Relaxed structures: amorphous Ta63Hf19La18 oxide

A learned potential made each cell by melting and quenching, and DFT then relaxed it at 0 K.

A cell of the glass, with its volume free (Hf6La6O71Ta20), relaxed in r2SCAN+rVV10:
103
Lattice="11.1603 0 0 0 11.1603 0 0 0 11.1603" pbc="T T T"
O 6.07 8.936 0.021
La 9.202 0.755 0.114
Ta 5.086 1.584 0.081
Ta 4.552 5.297 0.127
O 3.858 7.05 0.062
Ta 1.723 6.56 0.208
O 2.35 10.424 0.191
Hf 4.065 9.16 0.418
O 6.876 1.893 0.455
Hf 9.692 5.72 0.51
O 7.93 4.374 0.723
O 8.312 7.222 0.828
O 0.026 7.278 0.827
O 8.568 9.73 0.943
O 4.821 3.444 0.981
Ta 0.71 9.493 1
O 0.386 0.346 1.144
O 2.174 8.249 1.145
O 4.378 0.149 1.186
O 2.602 5.156 1.246
Ta 2.241 0.877 1.398
O 1.226 2.75 1.473
O 5.445 5.546 1.946
Ta 6.655 3.854 2.008
O 10.302 4.573 2.02
O 9.244 2.011 2.057
O 4.244 8.537 2.487
Ta 8.268 8.578 2.492
O 10.778 9.451 2.609
O 2.021 10.445 2.717
O 3.205 1.905 2.78
Hf 2.651 3.934 2.862
O 6.01 2.291 3.032
Ta 10.5 2.958 3.009
O 6.678 7.675 2.985
O 7.369 4.622 3.477
Ta 5.006 6.937 3.55
O 9.37 7.493 3.592
O 3.331 5.873 3.682
O 7.968 9.961 3.662
O 0.09 1.109 3.883
O 1.06 3.841 3.931
Hf 3.499 9.672 4.035
Ta 0.324 10.451 4.116
O 4.901 11.044 4.227
Ta 4.666 1.849 4.333
O 9.588 3.434 4.549
O 3.975 3.66 4.47
O 4.369 8.161 4.974
O 1.791 9.774 5.104
O 5.497 5.95 5.17
O 10.173 9.657 5.236
O 2.923 1.302 5.36
Ta 9.099 8.008 5.438
La 6.894 10.779 5.572
O 5.899 1.975 5.714
La 7.417 4.02 5.686
Hf 3.489 5.285 5.755
O 7.321 8.33 5.807
O 1.613 6.214 5.879
O 9.375 6.217 6.008
La 0.023 4.416 6.055
O 8.482 1.127 6.282
O 0.235 2.004 6.746
O 2.516 3.703 6.712
Ta 2.093 1.617 6.978
O 5.199 10.02 7.164
O 4.869 4.493 7.281
O 9.267 3.572 7.414
O 3.441 6.663 7.446
La 5.696 7.259 7.391
O 9.422 8.374 7.364
Ta 9.571 1.676 7.623
O 7.396 5.455 7.593
Ta 1.531 7.066 7.681
O 3.983 1.668 7.83
O 0.795 8.763 7.766
O 2.275 11.073 7.815
O 0.018 5.966 7.954
O 10.472 0.021 8.191
Hf 9.081 6.436 8.22
Ta 4.096 10.743 8.446
Ta 3.835 3.494 8.473
O 1.903 2.771 8.817
Ta 10.331 9.401 8.756
O 7.325 7.608 8.967
O 8.467 1.665 9.156
La 7.457 3.777 9.491
O 3.84 9.233 9.495
O 8.539 10.024 9.534
O 1.798 7.063 9.6
O 5.194 2.911 9.664
O 5.222 0.36 9.784
O 9.2 5.209 9.806
O 9.695 7.75 9.777
O 3.16 4.582 10.009
O 5.877 5.53 10.103
O 10.913 2.35 10.303
Ta 7.816 8.544 10.542
O 11.107 9.725 10.488
Ta 1.279 3.222 10.63
O 0.513 4.992 10.86
O 2.926 1.912 11.032

A cell of the glass, with its volume free (Hf6La5O67Ta19), relaxed in r2SCAN+rVV10:
97
Lattice="11.0395 0 0 0 11.0395 0 0 0 11.0395" pbc="T T T"
O 10.897 3.918 0.11
O 0.472 8.606 0.079
Ta 4.746 8.416 0.178
Hf 1.679 3.231 0.497
O 3.894 3.236 0.568
O 8.083 6.254 0.637
O 4.885 6.51 0.575
O 9.508 0.794 0.736
O 2.224 5.459 0.655
O 4.4 10.08 1.044
O 6.962 0.651 1.094
Hf 9.493 4.906 1.114
Ta 1.694 7.284 1.117
O 8.894 9.396 1.349
O 8.365 3.242 1.498
O 10.864 6.451 1.459
Ta 7.765 7.861 1.537
La 0.116 10.388 2.029
Ta 8.336 1.502 2.102
O 5.443 4.577 2.133
O 5.957 8.091 2.23
O 4.52 1.386 2.291
O 2.207 3.027 2.432
O 3.252 7.419 2.364
Ta 4.112 3.214 2.562
O 0.932 8.311 2.597
Ta 4.759 6.285 2.696
O 9.767 5.006 3.108
O 8.642 7.39 3.135
La 5.229 10.445 3.236
O 9.624 0.474 3.308
Ta 10.643 6.987 3.395
O 3.501 4.959 3.547
O 7.172 0.731 3.737
O 1.091 5.923 3.844
O 1.212 0.794 3.903
O 8.855 2.67 4.186
O 5.31 2.879 4.232
O 5.584 6.639 4.298
O 10.447 8.716 4.356
Ta 9.349 4.369 4.947
Ta 8.643 0.762 4.987
O 0.548 3.637 4.989
Ta 2.193 5.038 5.106
O 7.649 4.963 5.148
O 3.879 10.711 5.054
O 9.955 6.374 5.271
Ta 1.123 1.795 5.369
O 2.834 2.926 5.446
O 2.685 6.929 5.484
O 8.54 10.064 5.642
Ta 9.265 8.191 5.787
Ta 4.71 3.112 5.924
O 10.37 1.277 6.044
O 4.207 4.964 6.01
Hf 6.138 6.005 6.114
O 7.507 7.609 6.135
O 7.782 1.568 6.606
O 9.713 3.917 6.809
O 2.025 0.82 6.883
Ta 3.785 10.706 6.889
O 4.904 1.511 6.957
O 6.153 3.912 7.021
O 1.776 5.231 6.955
O 4.96 7.36 7.052
O 3 9.086 7.249
O 5.725 10.282 7.217
Ta 3.027 7.114 7.335
O 10.055 8.349 7.403
Hf 9.505 2.177 7.842
Ta 6.602 0.804 8.049
O 7.136 5.952 8.137
O 1.337 7.419 8.447
O 0.315 2.199 8.536
La 6.832 8.307 8.455
La 0.403 4.893 8.728
Ta 6.924 4.201 8.796
O 3.638 5.961 8.768
O 3.443 0.36 8.919
O 8.486 0.711 8.855
Ta 1.564 0.775 9.025
O 0.615 10.295 9.004
O 6.093 2.281 9.085
O 8.654 3.539 9.159
Ta 10.843 8.267 9.337
O 4.818 8.59 9.419
O 9.097 9.172 9.605
O 6.4 10.788 9.636
O 2.347 3.78 9.708
O 10.206 6.561 9.73
O 5.862 4.558 10.225
Hf 3.91 5.058 10.432
Hf 8.189 10.543 10.706
La 4.717 1.069 10.923
O 1.691 1.245 10.907
O 2.857 8.065 10.915
O 6.845 8.743 10.992

A cell of the glass, with its volume free (Hf6La6O71Ta20), relaxed in r2SCAN+rVV10:
103
Lattice="11.1988 0 0 0 11.1988 0 0 0 11.1988" pbc="T T T"
Hf 0.305 6.899 0.013
O 0.821 4.912 0.358
O 9.699 5.934 0.463
O 0.018 8.978 0.483
O 7.728 0.663 0.71
O 0.04 2.277 0.707
O 7.306 5.083 0.979
O 2.95 2.844 1.097
La 3.061 5.317 1.099
Ta 10.468 4.13 1.394
Ta 7.318 10.022 1.43
O 1.579 0.136 1.587
O 6.546 8.2 1.606
O 1.163 7.212 1.904
Ta 1.636 1.927 1.976
La 6.917 2.572 1.994
O 2.933 9.24 1.965
O 5.578 10.596 1.995
Ta 6.208 6.123 2.15
O 4.453 7 2.216
O 8.956 3.488 2.338
Hf 0.93 9.478 2.331
Ta 4.649 8.936 2.423
O 5.27 4.516 2.557
O 10.51 10.683 2.686
O 0.416 3.239 2.804
O 10.552 5.442 2.886
O 8.064 10.209 3.086
O 2.303 5.175 3.361
Ta 0.847 6.342 3.662
O 2.446 1.823 3.764
O 7.037 6.475 3.762
O 8.275 1.567 3.909
O 5.78 2.179 4.04
O 0.105 8.193 3.986
Ta 9.533 0.076 4.126
O 4.779 9.034 4.24
O 1.516 10.162 4.254
La 3.987 3.692 4.534
La 10.012 3.516 4.618
O 11.038 1.2 4.692
O 2.205 7.389 4.881
O 4.867 5.883 5.164
Ta 1.816 0.723 5.26
O 7.659 3.749 5.446
O 0.067 5.635 5.368
O 9.6 9.929 5.492
Ta 6.915 1.968 5.562
O 3.54 11.195 5.62
Ta 0.93 8.856 5.722
Hf 6.67 6.872 5.776
O 6.464 0.014 5.858
Hf 4.97 9.889 6.067
O 8.654 0.922 6.212
O 2.73 4.888 6.171
Ta 3.455 6.661 6.219
O 7.207 8.832 6.162
O 8.522 6.225 6.346
O 1.917 1.999 6.643
O 5.127 2.603 6.589
O 4.974 7.886 6.577
O 0.96 10.613 6.613
O 10.824 7.919 6.72
Ta 8.165 10.361 6.794
O 9.94 4.064 6.892
O 2.35 8.306 7.019
Ta 10.441 6.042 7.097
Hf 7.974 4.412 7.444
O 6.304 5.705 7.502
O 7.261 2.466 7.578
O 4.126 9.999 7.943
La 2.187 4.103 8.202
O 0.681 5.763 8.23
O 3.533 6.373 8.195
O 6.731 10.693 8.307
Ta 5.551 2.662 8.53
O 9.142 10.153 8.524
La 1.775 0.4 8.596
O 4.02 1.372 8.811
O 9.206 5.494 8.756
O 0.563 2.546 9.017
O 4.494 4.136 8.999
Hf 2.892 8.302 9.06
O 1.045 9.401 9.104
Ta 5.374 6.19 9.331
O 8.8 1.481 9.407
O 7.041 4.091 9.434
Ta 4.88 10.863 9.493
O 4.827 7.967 9.589
O 10.349 7.634 9.666
O 6.146 1.329 9.916
O 7.152 6.761 9.946
Ta 10.515 9.453 9.938
Ta 7.787 11.171 9.927
O 11.031 0.234 10.166
Ta 10.441 2.051 10.176
O 3.324 10.239 10.27
Ta 8.272 5.336 10.444
O 2.147 7.092 10.457
O 6.197 10.136 10.717
O 9.412 3.597 10.882
O 8.713 9.781 11.019
O 4.983 5.659 11.068

A cell of the glass, with its volume free (Hf6La6O71Ta20), relaxed in r2SCAN+rVV10:
103
Lattice="11.2613 0 0 0 11.2613 0 0 0 11.2613" pbc="T T T"
La 0.166 1.029 0.214
O 1.376 10.253 0.196
O 2.537 1.74 0.29
O 4.851 2.749 0.323
Hf 9.387 3.883 0.284
O 7.361 3.704 0.435
O 1.099 7.773 0.37
O 4.007 7.285 0.55
Ta 4.257 0.818 0.671
O 6.257 0.755 0.685
Ta 5.662 4.305 0.97
Hf 6.823 10.113 1.032
O 4.691 10.15 1.008
Ta 2.237 6.16 1.148
O 6.552 6.21 1.095
O 8.497 8.483 1.057
O 10.921 3.326 1.384
O 3.658 4.874 1.553
O 10.571 10.219 1.631
O 9.234 5.653 1.798
Ta 1.094 9.187 1.802
Ta 7.935 7.002 2.128
Hf 4.081 8.575 2.239
O 1.085 5.239 2.343
O 2.592 10.059 2.435
O 4.068 1.294 2.482
O 2.255 7.62 2.482
O 6.315 8.604 2.497
O 0.863 1.018 2.587
La 2.465 3.063 2.603
O 8.004 10.781 2.568
O 5.942 4.09 2.994
O 8.723 3.335 3.149
Hf 10.538 4.404 3.128
O 4.767 6.792 3.202
Ta 9.559 10.052 3.209
O 8.872 8.269 3.648
O 0.194 9.106 3.672
O 7.359 6.438 3.987
O 6.339 1.475 4.084
O 0.172 3.036 4.241
O 4.238 9.134 4.191
Ta 7.249 2.996 4.262
Ta 4.98 5.321 4.314
O 10.107 0.179 4.426
Ta 0.683 1.186 4.398
O 3.383 4.544 4.477
O 10.048 5.725 4.545
Hf 5.99 8.225 4.547
La 4.286 0.174 4.582
O 2.463 1.738 4.684
Ta 8.882 6.885 5.412
O 6.234 10.134 5.368
O 1.405 10.799 5.398
O 1.841 7.631 5.524
O 6.228 4.147 5.586
Ta 0.65 8.948 5.643
O 5.146 6.667 5.706
O 8.351 2.494 5.783
O 7.429 8.077 6.021
O 10.199 8.158 5.969
O 0.007 1.32 6.531
O 8.619 10.658 6.455
Ta 9.336 1.103 6.573
O 8.18 5.681 6.775
Ta 7.039 9.701 7.099
O 3.459 11.212 7.075
La 3.261 6.799 7.191
Ta 1.483 0.411 7.487
O 1.036 9.547 7.485
Ta 6.314 4.5 7.598
O 5.226 9.046 7.601
O 4.507 4.887 7.728
O 10.412 6.264 7.998
O 2.211 1.965 8.1
O 1.768 4.787 8.074
O 6.425 11.155 8.248
O 9.048 1.338 8.297
O 5.808 2.874 8.374
O 8.089 8.729 8.436
Ta 4.469 10.584 8.526
O 8.028 3.996 8.769
Ta 8.738 5.741 8.768
O 6.657 6.126 8.776
O 1.457 7.348 8.926
O 0.729 0.047 9.169
Ta 0.647 5.691 9.156
O 4.18 7.281 9.184
La 3.568 3.289 9.376
O 3.157 9.651 9.411
Hf 1.165 9.235 9.698
O 4.492 0.74 9.868
La 7.285 1.602 9.912
O 10.243 4.803 9.977
O 10.434 9.036 9.958
Ta 8.646 8.779 10.235
O 8.611 6.798 10.341
Ta 5.412 6.98 10.409
O 5.077 5.042 10.565
O 6.417 8.592 10.717
O 8.119 10.555 10.747
O 1.669 5.236 10.795
O 9.407 2.077 10.873

A cell of the glass, with its volume free (Hf6La5O67Ta19), relaxed in r2SCAN+rVV10:
97
Lattice="11.0943 0 0 0 11.0943 0 0 0 11.0943" pbc="T T T"
O 5.426 1.362 0.023
O 10.412 3.233 0.489
O 2.69 5.686 0.525
O 5.28 9.577 0.748
O 9.061 10.409 0.753
O 10.391 7.717 0.91
Ta 5.371 7.754 0.855
O 0.086 0.502 0.972
O 7.355 7.714 0.998
O 8.417 2.074 1.068
Hf 1.368 7.098 1.146
La 6.876 0.02 1.248
O 7.805 5.026 1.249
Hf 3.294 4.031 1.317
O 5.403 3.881 1.566
O 3.419 7.996 1.553
O 1.254 9.172 1.576
Ta 10.419 9.568 1.765
Ta 8.823 6.885 1.941
O 1.801 3.047 2.09
O 2.727 0.21 2.242
Ta 9.345 3.561 2.171
O 10.039 5.339 2.304
O 5.481 6.579 2.394
Hf 1.026 1.379 2.561
Ta 3.03 9.546 2.688
Ta 6.46 4.922 2.799
O 9.248 8.548 2.89
O 1.225 6.906 3.139
O 10.321 2.403 3.226
O 3.53 4.737 3.255
O 10.902 10.585 3.331
O 7.809 3.556 3.413
O 7.77 6.418 3.474
O 4.81 9.578 3.541
O 6.802 0.494 3.58
O 2.072 9.267 4.291
O 1.331 1.127 4.525
O 5.781 5.098 4.599
Ta 5.396 0.041 4.773
O 3.697 0.697 4.919
Ta 3.779 5.064 5.016
Hf 1.483 7.27 5.011
La 6.159 7.589 4.952
O 3.651 7.005 5.112
Ta 0.415 10.588 5.217
La 8.361 1.9 5.39
O 8.259 8.64 5.371
O 1.886 5.242 5.47
O 3.696 3.165 5.615
O 10.677 6.382 5.596
O 10.04 0.338 5.77
O 0.104 8.758 5.817
O 6.005 1.488 5.879
Ta 2.403 1.7 6.149
O 5.648 9.823 6.133
O 1.037 2.894 6.389
O 9.599 3.85 6.372
Ta 9.46 7.775 6.383
Hf 0.338 4.762 6.707
O 8.147 6.342 6.707
O 1.604 11.048 6.759
O 4.876 4.995 6.944
O 7.205 3.359 7.026
Hf 5.196 2.923 7.097
O 8.046 0.165 7.293
O 5.752 7.631 7.425
O 1.342 6.814 7.594
Ta 8.396 4.702 7.666
O 3.392 1.871 7.798
O 9.471 8.756 7.997
Ta 5.405 9.689 8.074
O 10.145 5.43 8.307
O 5.231 0.36 8.541
Ta 5.298 6.176 8.461
O 3.747 9.093 8.503
O 1.196 4.304 8.629
Ta 8.55 10.385 8.753
O 6.889 5.295 8.916
O 3.533 5.723 9.021
La 1.501 9.863 8.97
O 5.263 3.07 9.054
O 6.959 9.413 9.228
Ta 1.766 6.166 9.279
O 8.828 3.735 9.415
O 10.946 2.135 9.489
O 10.344 10.76 9.566
Ta 4.028 1.539 9.823
Ta 10.722 4.038 9.79
O 8.152 0.859 9.96
O 2.744 0.224 10.072
O 1.634 7.827 10.221
O 5.298 7.004 10.263
O 3.191 2.952 10.734
La 6.833 3.337 10.677
O 0.358 5.588 10.7
Ta 9.885 1.214 10.826

A cell of the glass, with its volume free (Hf6La6O71Ta20), relaxed in r2SCAN+rVV10:
103
Lattice="11.1477 0 0 0 11.1477 0 0 0 11.1477" pbc="T T T"
O 8.738 7.045 0.026
O 8.922 4.162 0.343
O 1.88 10.747 0.262
O 8.278 11.044 0.276
O 6.765 8.859 0.351
Ta 8.619 9.14 0.424
O 1.49 4.987 0.484
O 10.704 9.466 0.667
Ta 9.284 2.012 0.788
O 5.73 0.358 1.009
La 3.561 6.102 1.104
O 1.905 7.844 1.11
O 4.367 9.166 1.125
La 4.102 2.221 1.343
Ta 8.733 5.667 1.346
O 10.857 2.953 1.563
O 6.892 6.162 1.722
O 7.831 2.214 1.995
O 10.494 5.891 2.011
O 9.781 0.716 2.132
Ta 0.64 4.421 2.101
O 5.321 3.943 2.227
O 8.903 8.791 2.294
Ta 5.191 10.34 2.507
O 2.454 4.084 2.739
Hf 10.601 10.173 2.733
O 4.072 0.509 3.05
Ta 6.246 5.158 3.238
O 1.022 0.127 3.276
O 8.292 4.694 3.302
O 4.488 6.246 3.333
O 6.896 10.805 3.27
Hf 8.242 1.123 3.676
O 5.476 8.726 3.651
O 0.216 4.437 4.064
O 0.366 8.905 4.157
O 9.326 10.634 4.277
O 3.183 9.418 4.365
O 6.912 6.621 4.541
Ta 3.969 7.724 4.517
La 7.806 8.835 4.533
O 9.689 2.471 4.675
O 2.215 6.89 4.703
Ta 9.525 4.628 4.948
O 9.941 6.481 4.91
Hf 1.604 10.463 4.917
O 5.715 4.406 4.978
La 2.549 4.517 5.008
O 7.095 1.824 5.14
Ta 0.189 7.67 5.643
O 3.96 2.785 5.977
O 0.041 0.248 6.077
O 1.539 2.586 6.134
O 4.784 7.137 6.076
Ta 10.796 2.093 6.204
O 7.947 4.613 6.18
Ta 6.389 5.951 6.284
Hf 5.977 2.787 6.376
O 2.632 0.125 6.507
O 10.007 8.595 6.487
O 7.248 9.98 6.541
O 10.408 4.057 6.572
O 1.532 8.93 6.648
O 0.743 6.26 6.847
O 5.148 0.964 7.235
O 7.513 7.126 7.221
Ta 2.987 1.856 7.374
O 5.33 4.892 7.455
O 4.312 9.455 7.473
O 9.676 1.727 7.646
Ta 5.957 10.453 7.787
La 9.582 10.479 7.887
Ta 2.551 9.869 8.02
O 6.736 2.984 8.235
O 1.353 2.25 8.598
O 3.697 3.194 8.604
O 9.521 6.265 8.607
La 8.92 3.79 8.696
Ta 0.428 6.145 8.716
O 7.44 0.126 8.795
O 2.987 0.444 8.898
O 2.253 5.726 8.984
O 6.349 8.506 8.966
O 0.757 10.351 9.008
Ta 7.901 7.185 9.132
Hf 5.429 4.127 9.385
O 0.08 4.422 9.431
O 7.043 5.512 9.574
O 8.894 8.878 9.587
O 0.456 7.734 9.722
O 2.989 8.942 9.731
O 5.297 10.68 9.765
Hf 2.115 3.913 9.875
Ta 1.259 0.872 10.113
O 8.179 2.114 10.342
Ta 6.691 0.801 10.508
O 5.617 2.374 10.532
O 4.774 6.958 10.505
Ta 5.02 8.767 10.502
O 10.65 1.239 10.601
O 3.961 4.326 10.841
Ta 1.274 8.946 10.991
O 2.15 2.248 11.127
